Relaxed surfaces of BaAg2BiSb (P4/nmm)

Miller indices refer to the conventional cell with roughly a = 4.9 Å, c = 11.9 Å. A slab's termination, or an adsorbate's site, needn't be the most stable one. Unless it was free, the lattice is the bulk crystal's, which may come from another functional.

A (112) slab (12 Ag, 6 Ba, 6 Bi and 6 Sb atoms), relaxed in r2SCAN+rVV10:
30
Lattice="6.8234 0 0 0 13.7326 0 0 0 23.1576" pbc="T T F"
Sb 0 12.411 7.757
Ag 0 5.467 8.352
Bi 1.846 3.296 8.544
Bi 4.977 3.296 8.544
Ba 3.412 13.48 8.488
Ba 3.412 7.103 8.874
Ag 1.484 10.417 8.974
Ag 5.34 10.417 8.974
Ag 0 1.004 9.144
Sb 0 8.04 9.102
Sb 3.412 10.732 10.904
Ag 3.412 4.13 10.958
Ba 0 12.068 11.535
Bi 1.698 1.781 11.579
Bi 5.126 1.781 11.579
Ba 0 5.226 11.622
Ag 1.441 8.647 11.579
Ag 5.382 8.647 11.579
Ag 3.412 13.164 12.2
Sb 3.412 6.562 12.254
Ag 0 2.557 14.013
Sb 0 9.254 14.055
Ag 1.484 6.877 14.184
Ag 5.34 6.877 14.184
Ba 3.412 10.191 14.283
Bi 1.846 0.265 14.614
Bi 4.977 0.265 14.614
Ba 3.412 3.814 14.67
Ag 0 11.827 14.806
Sb 0 4.884 15.4

A (112) slab with H added as an adsorbate (12 Ag, 6 Ba, 6 Bi, 1 H and 6 Sb atoms), relaxed in r2SCAN+rVV10 with the first 18 atoms held:
31
Lattice="6.8234 0 0 0 13.7326 0 0 0 23.1576" pbc="T T F"
Sb 0 12.411 6.507
Ag 0 5.467 7.102
Ba 3.412 13.48 7.238
Bi 1.846 3.296 7.294
Bi 4.977 3.296 7.294
Ba 3.412 7.103 7.624
Ag 1.484 10.417 7.724
Ag 5.34 10.417 7.724
Ag 0 1.004 7.894
Sb 0 8.04 7.852
Ag 3.412 4.13 9.708
Sb 3.412 10.732 9.654
Bi 1.698 1.781 10.329
Bi 5.126 1.781 10.329
Ag 1.441 8.647 10.329
Ag 5.382 8.647 10.329
Ba 0 12.068 10.285
Ba 0 5.226 10.372
Sb 3.412 6.541 10.92
Ag 3.412 13.174 10.938
Ag 0 2.579 12.781
Sb 0 9.071 12.796
Ba 3.412 10.228 13.104
Ag 1.91 6.977 13.306
Ag 4.913 6.977 13.306
Bi 1.822 0.228 13.356
Bi 5.001 0.228 13.356
Ba 3.412 3.769 13.388
Ag 0 11.697 13.507
Sb 0 5.059 13.919
H 3.412 7.734 14.106

A (112) slab with H added as an adsorbate (12 Ag, 6 Ba, 6 Bi, 1 H and 6 Sb atoms), relaxed in r2SCAN+rVV10 with the first 18 atoms held:
31
Lattice="6.8234 0 0 0 13.7326 0 0 0 23.1576" pbc="T T F"
Sb 0 12.411 6.507
Ag 0 5.467 7.102
Ba 3.412 13.48 7.238
Bi 1.846 3.296 7.294
Bi 4.977 3.296 7.294
Ba 3.412 7.103 7.624
Ag 1.484 10.417 7.724
Ag 5.34 10.417 7.724
Ag 0 1.004 7.894
Sb 0 8.04 7.852
Ag 3.412 4.13 9.708
Sb 3.412 10.732 9.654
Bi 1.698 1.781 10.329
Bi 5.126 1.781 10.329
Ag 1.441 8.647 10.329
Ag 5.382 8.647 10.329
Ba 0 12.068 10.285
Ba 0 5.226 10.372
Sb 3.418 6.542 10.986
Ag 3.411 13.171 10.96
Ag 6.822 2.374 12.828
Sb 6.821 9.247 12.847
Ag 1.563 6.975 12.94
Ag 5.238 6.996 12.967
Ba 3.408 10.299 13.047
Ba 3.4 3.667 13.251
Bi 1.839 0.198 13.405
Bi 4.977 0.201 13.405
Ag 6.818 11.798 13.593
Sb 6.802 4.872 13.896
H 0.099 4.838 15.589

A (112) slab with S added as an adsorbate (12 Ag, 6 Ba, 6 Bi, 1 S and 6 Sb atoms), relaxed in r2SCAN+rVV10 with the first 18 atoms held:
31
Lattice="6.8234 0 0 0 13.7326 0 0 0 23.1576" pbc="T T F"
Sb 0 12.411 6.507
Ag 0 5.467 7.102
Ba 3.412 13.48 7.238
Bi 1.846 3.296 7.294
Bi 4.977 3.296 7.294
Ba 3.412 7.103 7.624
Ag 1.484 10.417 7.724
Ag 5.34 10.417 7.724
Ag 0 1.004 7.894
Sb 0 8.04 7.852
Ag 3.412 4.13 9.708
Sb 3.412 10.732 9.654
Bi 1.698 1.781 10.329
Bi 5.126 1.781 10.329
Ag 1.441 8.647 10.329
Ag 5.382 8.647 10.329
Ba 0 12.068 10.285
Ba 0 5.226 10.372
Sb 3.373 6.543 11.006
Ag 3.404 13.164 10.954
Ag 0.059 2.531 12.778
Sb 6.816 9.275 12.763
Ag 5.365 6.93 12.872
Ag 1.618 7.052 13.104
Ba 3.403 10.215 13.067
Bi 1.836 0.227 13.365
Bi 4.966 0.286 13.363
Ba 3.31 3.802 13.445
Ag 6.762 11.831 13.562
Sb 6.525 4.814 14.188
S 1.764 5.654 15.197

A (112) slab with S added as an adsorbate (12 Ag, 6 Ba, 6 Bi, 1 S and 6 Sb atoms), relaxed in r2SCAN+rVV10 with the first 18 atoms held:
31
Lattice="6.8234 0 0 0 13.7326 0 0 0 23.1576" pbc="T T F"
Sb 0 12.411 6.507
Ag 0 5.467 7.102
Ba 3.412 13.48 7.238
Bi 1.846 3.296 7.294
Bi 4.977 3.296 7.294
Ba 3.412 7.103 7.624
Ag 1.484 10.417 7.724
Ag 5.34 10.417 7.724
Ag 0 1.004 7.894
Sb 0 8.04 7.852
Ag 3.412 4.13 9.708
Sb 3.412 10.732 9.654
Bi 1.698 1.781 10.329
Bi 5.126 1.781 10.329
Ag 1.441 8.647 10.329
Ag 5.382 8.647 10.329
Ba 0 12.068 10.285
Ba 0 5.226 10.372
Sb 3.411 6.543 10.969
Ag 3.411 13.147 10.986
Sb 0.001 9.364 12.643
Ag 6.818 2.576 12.69
Ag 1.468 7.065 13.082
Ag 5.355 7.065 13.078
Ba 3.413 10.046 13.293
Bi 1.852 0.347 13.363
Bi 4.971 0.341 13.362
Ag 0.006 11.897 13.536
Ba 3.412 4.348 13.956
Sb 0 4.901 13.99
S 3.412 7.36 14.669

A (112) slab with S added as an adsorbate (12 Ag, 6 Ba, 6 Bi, 1 S and 6 Sb atoms), relaxed in r2SCAN+rVV10 with the first 18 atoms held:
31
Lattice="6.8234 0 0 0 13.7326 0 0 0 23.1576" pbc="T T F"
Sb 0 12.411 6.507
Ag 0 5.467 7.102
Ba 3.412 13.48 7.238
Bi 1.846 3.296 7.294
Bi 4.977 3.296 7.294
Ba 3.412 7.103 7.624
Ag 1.484 10.417 7.724
Ag 5.34 10.417 7.724
Ag 0 1.004 7.894
Sb 0 8.04 7.852
Ag 3.412 4.13 9.708
Sb 3.412 10.732 9.654
Bi 1.698 1.781 10.329
Bi 5.126 1.781 10.329
Ag 1.441 8.647 10.329
Ag 5.382 8.647 10.329
Ba 0 12.068 10.285
Ba 0 5.226 10.372
Sb 3.408 6.559 10.99
Ag 3.437 13.153 10.951
Ag 6.81 2.625 12.708
Sb 6.759 9.277 12.709
Ag 1.46 6.919 12.891
Ag 5.346 6.884 12.912
Ba 3.332 10.249 13.225
Bi 5.131 0.259 13.301
Ba 3.438 3.86 13.445
Bi 2.072 0.225 13.454
Ag 6.774 11.711 13.86
Sb 0.023 4.912 14.155
S 1.984 12.134 15.249

A (112) slab (12 Ag, 6 Ba, 6 Bi and 6 Sb atoms), relaxed in HSE06+D4 with the first 18 atoms held:
30
Lattice="6.8234 0 0 0 13.7326 0 0 0 23.1576" pbc="T T F"
Sb 0 12.411 6.507
Ag 0 5.467 7.102
Ba 3.412 13.48 7.238
Bi 1.846 3.296 7.294
Bi 4.977 3.296 7.294
Ba 3.412 7.103 7.624
Ag 1.484 10.417 7.724
Ag 5.34 10.417 7.724
Ag 0 1.004 7.894
Sb 0 8.04 7.852
Ag 3.412 4.13 9.708
Sb 3.412 10.732 9.654
Bi 1.698 1.781 10.329
Bi 5.126 1.781 10.329
Ag 1.441 8.647 10.329
Ag 5.382 8.647 10.329
Ba 0 12.068 10.285
Ba 0 5.226 10.372
Ag 3.412 13.148 10.947
Sb 3.412 6.565 10.982
Ag 0 2.557 12.752
Sb 0 9.274 12.773
Ag 1.498 6.904 12.926
Ag 5.326 6.904 12.926
Ba 3.412 10.17 13.006
Bi 1.837 0.28 13.35
Bi 4.986 0.28 13.35
Ba 3.412 3.849 13.421
Ag 0 11.825 13.586
Sb 0 4.896 14.1

A (112) slab with H added as an adsorbate (12 Ag, 6 Ba, 6 Bi, 1 H and 6 Sb atoms), relaxed in HSE06+D4 with the first 18 atoms held:
31
Lattice="6.8234 0 0 0 13.7326 0 0 0 23.1576" pbc="T T F"
Sb 0 12.411 6.507
Ag 0 5.467 7.102
Ba 3.412 13.48 7.238
Bi 1.846 3.296 7.294
Bi 4.977 3.296 7.294
Ba 3.412 7.103 7.624
Ag 1.484 10.417 7.724
Ag 5.34 10.417 7.724
Ag 0 1.004 7.894
Sb 0 8.04 7.852
Ag 3.412 4.13 9.708
Sb 3.412 10.732 9.654
Bi 1.698 1.781 10.329
Bi 5.126 1.781 10.329
Ag 1.441 8.647 10.329
Ag 5.382 8.647 10.329
Ba 0 12.068 10.285
Ba 0 5.226 10.372
Sb 3.41 6.538 10.977
Ag 3.413 13.154 10.954
Ag 6.819 2.409 12.799
Sb 6.819 9.264 12.809
Ag 1.572 6.998 12.953
Ag 5.226 7.015 12.967
Ba 3.402 10.265 13.004
Ba 3.404 3.702 13.238
Bi 1.822 0.213 13.392
Bi 4.975 0.229 13.403
Ag 6.797 11.797 13.601
Sb 6.798 4.887 13.863
H 6.768 4.803 15.554

A (112) slab with S added as an adsorbate (12 Ag, 6 Ba, 6 Bi, 1 S and 6 Sb atoms), relaxed in HSE06+D4 with the first 18 atoms held:
31
Lattice="6.8234 0 0 0 13.7326 0 0 0 23.1576" pbc="T T F"
Sb 0 12.411 6.507
Ag 0 5.467 7.102
Ba 3.412 13.48 7.238
Bi 1.846 3.296 7.294
Bi 4.977 3.296 7.294
Ba 3.412 7.103 7.624
Ag 1.484 10.417 7.724
Ag 5.34 10.417 7.724
Ag 0 1.004 7.894
Sb 0 8.04 7.852
Ag 3.412 4.13 9.708
Sb 3.412 10.732 9.654
Bi 1.698 1.781 10.329
Bi 5.126 1.781 10.329
Ag 1.441 8.647 10.329
Ag 5.382 8.647 10.329
Ba 0 12.068 10.285
Ba 0 5.226 10.372
Sb 3.356 6.545 10.99
Ag 3.405 13.143 10.959
Sb 0 9.29 12.737
Ag 0.068 2.536 12.783
Ag 5.34 6.952 12.858
Ag 1.592 7.036 13.101
Ba 3.407 10.146 13.052
Bi 5.002 0.298 13.343
Bi 1.842 0.251 13.377
Ba 3.306 3.873 13.505
Ag 6.789 11.821 13.601
Sb 6.531 4.847 14.136
S 1.724 5.666 15.228

A (112) slab (12 Ag, 6 Ba, 6 Bi and 6 Sb atoms), relaxed in RPBE:
30
Lattice="6.9797 0 0 0 14.1918 0 0 0 23.3508" pbc="T T F"
Sb 0 12.97 7.674
Ag 0 5.795 8.374
Ba 3.49 14.03 8.505
Bi 1.884 3.531 8.647
Bi 5.095 3.531 8.647
Ag 1.506 10.913 8.881
Ag 5.474 10.913 8.881
Ba 3.49 7.507 9.029
Ag 0 1.116 9.14
Sb 0 8.437 9.144
Sb 3.49 11.167 10.887
Ag 3.49 4.437 11.098
Ba 0 12.536 11.577
Bi 1.746 1.947 11.675
Bi 5.234 1.947 11.675
Ag 1.468 9.043 11.675
Ag 5.511 9.043 11.675
Ba 0 5.55 11.773
Ag 3.49 13.649 12.252
Sb 3.49 6.919 12.464
Ag 0 2.778 14.211
Sb 0 9.649 14.207
Ba 3.49 10.578 14.322
Ag 1.506 7.172 14.47
Ag 5.474 7.172 14.47
Bi 1.884 0.362 14.704
Bi 5.095 0.362 14.704
Ba 3.49 4.056 14.846
Ag 0 12.29 14.977
Sb 0 5.115 15.677

A (112) slab with H added as an adsorbate (12 Ag, 6 Ba, 6 Bi, 1 H and 6 Sb atoms), relaxed in RPBE with the first 18 atoms held:
31
Lattice="6.9797 0 0 0 14.1918 0 0 0 23.3508" pbc="T T F"
Sb 0 12.97 6.424
Ag 0 5.795 7.124
Ba 3.49 14.03 7.255
Bi 1.884 3.531 7.397
Bi 5.095 3.531 7.397
Ag 1.506 10.913 7.631
Ag 5.474 10.913 7.631
Ba 3.49 7.507 7.779
Ag 0 1.116 7.89
Sb 0 8.437 7.894
Sb 3.49 11.167 9.637
Ag 3.49 4.437 9.848
Ba 0 12.536 10.327
Bi 1.746 1.947 10.425
Bi 5.234 1.947 10.425
Ag 1.468 9.043 10.425
Ag 5.511 9.043 10.425
Ba 0 5.55 10.523
Ag 3.49 13.663 10.999
Sb 3.49 6.887 11.204
Sb 0 9.645 12.987
Ag 0 2.529 13.082
Ba 3.49 10.699 13.086
Ag 1.582 7.298 13.231
Ag 5.397 7.298 13.231
Ba 3.49 3.884 13.421
Bi 1.88 0.27 13.497
Bi 5.1 0.27 13.497
Ag 0 12.252 13.788
Sb 0 5.091 14.138
H 0 5.053 15.856

A (112) slab with H added as an adsorbate (12 Ag, 6 Ba, 6 Bi, 1 H and 6 Sb atoms), relaxed in RPBE with the first 18 atoms held:
31
Lattice="6.9797 0 0 0 14.1918 0 0 0 23.3508" pbc="T T F"
Sb 0 12.97 6.424
Ag 0 5.795 7.124
Ba 3.49 14.03 7.255
Bi 1.884 3.531 7.397
Bi 5.095 3.531 7.397
Ag 1.506 10.913 7.631
Ag 5.474 10.913 7.631
Ba 3.49 7.507 7.779
Ag 0 1.116 7.89
Sb 0 8.437 7.894
Sb 3.49 11.167 9.637
Ag 3.49 4.437 9.848
Ba 0 12.536 10.327
Bi 1.746 1.947 10.425
Bi 5.234 1.947 10.425
Ag 1.468 9.043 10.425
Ag 5.511 9.043 10.425
Ba 0 5.55 10.523
Ag 3.489 13.66 11.012
Sb 3.559 6.865 11.264
Ag 0.039 2.687 13.006
Sb 6.897 9.651 12.973
Ag 1.569 7.411 13.137
Ba 3.468 10.704 13.083
Ag 5.561 7.082 13.31
Ba 3.483 3.864 13.412
Bi 1.9 0.31 13.486
Bi 5.136 0.316 13.478
Ag 0.036 12.271 13.776
H 1.538 5.728 14.196
Sb 6.92 4.961 14.61

A (112) slab with H added as an adsorbate (12 Ag, 6 Ba, 6 Bi, 1 H and 6 Sb atoms), relaxed in RPBE with the first 18 atoms held:
31
Lattice="6.9797 0 0 0 14.1918 0 0 0 23.3508" pbc="T T F"
Sb 0 12.97 6.424
Ag 0 5.795 7.124
Ba 3.49 14.03 7.255
Bi 1.884 3.531 7.397
Bi 5.095 3.531 7.397
Ag 1.506 10.913 7.631
Ag 5.474 10.913 7.631
Ba 3.49 7.507 7.779
Ag 0 1.116 7.89
Sb 0 8.437 7.894
Sb 3.49 11.167 9.637
Ag 3.49 4.437 9.848
Ba 0 12.536 10.327
Bi 1.746 1.947 10.425
Bi 5.234 1.947 10.425
Ag 1.468 9.043 10.425
Ag 5.511 9.043 10.425
Ba 0 5.55 10.523
Ag 3.49 13.652 10.995
Sb 3.49 6.888 11.117
Ag 0 2.814 12.983
Sb 0 9.475 12.955
Ba 3.49 10.558 13.15
Bi 1.862 0.343 13.438
Bi 5.118 0.343 13.438
Ba 3.49 4.028 13.543
Ag 1.94 7.282 13.618
Ag 5.04 7.282 13.618
Ag 0 12.17 13.678
Sb 0 5.315 14.202
H 3.49 8.111 14.326

A (112) slab with H added as an adsorbate (12 Ag, 6 Ba, 6 Bi, 1 H and 6 Sb atoms), relaxed in RPBE with the first 17 atoms held:
31
Lattice="6.9797 0 0 0 14.1918 0 0 0 23.3508" pbc="T T F"
Sb 0 12.97 6.424
Ag 0 5.795 7.124
Ba 3.49 14.03 7.255
Bi 1.884 3.531 7.397
Bi 5.095 3.531 7.397
Ag 1.506 10.913 7.631
Ag 5.474 10.913 7.631
Ba 3.49 7.507 7.779
Ag 0 1.116 7.89
Sb 0 8.437 7.894
Sb 3.49 11.167 9.637
Ag 3.49 4.437 9.848
Ba 0 12.536 10.327
Bi 1.746 1.947 10.425
Bi 5.234 1.947 10.425
Ag 1.468 9.043 10.425
Ag 5.511 9.043 10.425
Ba 0 5.763 10.675
Ag 3.49 13.653 10.99
Sb 3.49 6.898 11.14
Ag 0 2.835 12.988
Sb 0 9.479 12.958
Ba 3.49 10.549 13.155
Bi 1.863 0.35 13.428
Bi 5.117 0.35 13.428
Ba 3.49 4.025 13.558
Ag 1.95 7.284 13.695
Ag 5.03 7.284 13.695
Ag 0 12.178 13.669
Sb 0 5.311 14.267
H 3.49 8.128 14.407

A (112) slab with S added as an adsorbate (12 Ag, 6 Ba, 6 Bi, 1 S and 6 Sb atoms), relaxed in RPBE with the first 17 atoms held:
31
Lattice="6.9797 0 0 0 14.1918 0 0 0 23.3508" pbc="T T F"
Sb 0 12.97 6.424
Ag 0 5.795 7.124
Ba 3.49 14.03 7.255
Bi 1.884 3.531 7.397
Bi 5.095 3.531 7.397
Ag 1.506 10.913 7.631
Ag 5.474 10.913 7.631
Ba 3.49 7.507 7.779
Ag 0 1.116 7.89
Sb 0 8.437 7.894
Sb 3.49 11.167 9.637
Ag 3.49 4.437 9.848
Ba 0 12.536 10.327
Bi 1.746 1.947 10.425
Bi 5.234 1.947 10.425
Ag 1.468 9.043 10.425
Ag 5.511 9.043 10.425
Ba 6.965 5.574 10.519
Ag 3.495 13.652 10.997
Sb 3.553 6.892 11.234
Sb 6.96 9.671 12.916
Ag 6.94 2.724 12.958
Ag 1.474 7.258 13.121
Ba 3.487 10.618 13.096
Bi 5.111 0.321 13.448
Ag 5.369 7.371 13.445
Bi 1.9 0.364 13.454
Ba 3.642 4.054 13.668
Ag 0.059 12.292 13.749
Sb 0.337 5.032 14.424
S 5.231 5.826 15.493

A (112) slab with S added as an adsorbate (12 Ag, 6 Ba, 6 Bi, 1 S and 6 Sb atoms), relaxed in RPBE with the first 17 atoms held:
31
Lattice="6.9797 0 0 0 14.1918 0 0 0 23.3508" pbc="T T F"
Sb 0 12.97 6.424
Ag 0 5.795 7.124
Ba 3.49 14.03 7.255
Bi 1.884 3.531 7.397
Bi 5.095 3.531 7.397
Ag 1.506 10.913 7.631
Ag 5.474 10.913 7.631
Ba 3.49 7.507 7.779
Ag 0 1.116 7.89
Sb 0 8.437 7.894
Sb 3.49 11.167 9.637
Ag 3.49 4.437 9.848
Ba 0 12.536 10.327
Bi 1.746 1.947 10.425
Bi 5.234 1.947 10.425
Ag 1.468 9.043 10.425
Ag 5.511 9.043 10.425
Ba 0 5.679 10.675
Ag 3.49 13.634 11.023
Sb 3.49 6.904 11.194
Sb 0 9.791 12.783
Ag 0 2.846 12.897
Bi 1.89 0.456 13.429
Bi 5.09 0.456 13.429
Ba 3.49 10.408 13.372
Ag 1.456 7.477 13.537
Ag 5.524 7.477 13.537
Ag 0 12.396 13.687
Sb 0 5.161 14.332
Ba 3.49 4.853 14.396
S 3.49 7.848 15.019

A (112) slab with S added as an adsorbate (12 Ag, 6 Ba, 6 Bi, 1 S and 6 Sb atoms), relaxed in RPBE with the first 17 atoms held:
31
Lattice="6.9797 0 0 0 14.1918 0 0 0 23.3508" pbc="T T F"
Sb 0 12.97 6.424
Ag 0 5.795 7.124
Ba 3.49 14.03 7.255
Bi 1.884 3.531 7.397
Bi 5.095 3.531 7.397
Ag 1.506 10.913 7.631
Ag 5.474 10.913 7.631
Ba 3.49 7.507 7.779
Ag 0 1.116 7.89
Sb 0 8.437 7.894
Sb 3.49 11.167 9.637
Ag 3.49 4.437 9.848
Ba 0 12.536 10.327
Bi 1.746 1.947 10.425
Bi 5.234 1.947 10.425
Ag 1.468 9.043 10.425
Ag 5.511 9.043 10.425
Ba 0.006 5.54 10.489
Ag 3.457 13.644 11.007
Sb 3.494 6.908 11.189
Ag 0.017 2.868 12.865
Sb 0.076 9.675 12.851
Ag 5.501 7.223 13.148
Ag 1.495 7.194 13.171
Ba 3.578 10.69 13.317
Bi 1.675 0.346 13.384
Bi 4.764 0.289 13.625
Ba 3.461 4.124 13.618
Ag 0.018 12.173 14.037
Sb 6.955 5.15 14.408
S 4.894 12.58 15.386
